Crystal record: CaCuF3 (P2/m)

The formula and the starting structure were drawn at random, so another structure may well be more stable.

Method
PBE: plane-wave DFT (GPAW), gave the structure
G0W0@LDA: many-body GW (ABINIT), at the PBE geometry
PET-MAD-S 1.6: machine-learned potential, relaxed for itself
HSE06+D3(BJ): hybrid DFT (VASP), at the PBE geometry

Computing times, on virtual CPUs of a shared server
Method | k-points | One run
PBE (GPAW) | 7×7×5 | 4.1 min on 2 CPUs
HSE06+D3(BJ) (VASP) | 4×4×3 | not given
G0W0@LDA (ABINIT) | 3×4×2 | not given
PET-MAD-S 1.6 | n/a | under 1 s on 1 CPU
One run is the wall time to compute the 5-atom cell from scratch, at fixed geometry with those k-points, plus any analysis of its bands, orbitals and charges, which differs between methods.

The G0W0@LDA gap is rough, as its k-mesh is coarse.

Properties
Property | Method and value
Band gap (eV) | PBE gives 2.20, G0W0@LDA gives 5.02, HSE06+D3(BJ) gives 3.88
Formation energy (eV/atom) | PBE gives −2.642, PET-MAD-S 1.6 gives −2.880
Volume per atom (Å³) | PBE gives 18.12, PET-MAD-S 1.6 gives 16.68
Harmonic-mean electron mass (m_e) | PBE gives 1.004
Highest TO phonon at Γ (cm⁻¹) | PBE gives 535, PET-MAD-S 1.6 gives 560

In PBE the gap is indirect; the valence edge is mainly Cu d; the conduction edge is mainly Cu d. mBJ in the program VASP has no result, as it failed a test of convergence.

Stability
At 0 K, PBE finds no imaginary vibration at the zone centre, though PET-MAD-S 1.6 finds almost no stiffness against one strain.

Structure
data_CaCuF3
_symmetry_space_group_name_H-M 'P2/m'
_symmetry_Int_Tables_number 10
_cell_length_a 4.367
_cell_length_b 3.663
_cell_length_c 5.9
_cell_angle_alpha 90
_cell_angle_beta 106.27
_cell_angle_gamma 90
loop_
_atom_site_label
_atom_site_fract_x
_atom_site_fract_y
_atom_site_fract_z
F1 0.5 0 0
F2 0.1211 0.5 0.2579
Ca1 0 0 0
Cu1 0.5 0.5 0.5

Ca has 6 F at 2.18 to 2.34 Å.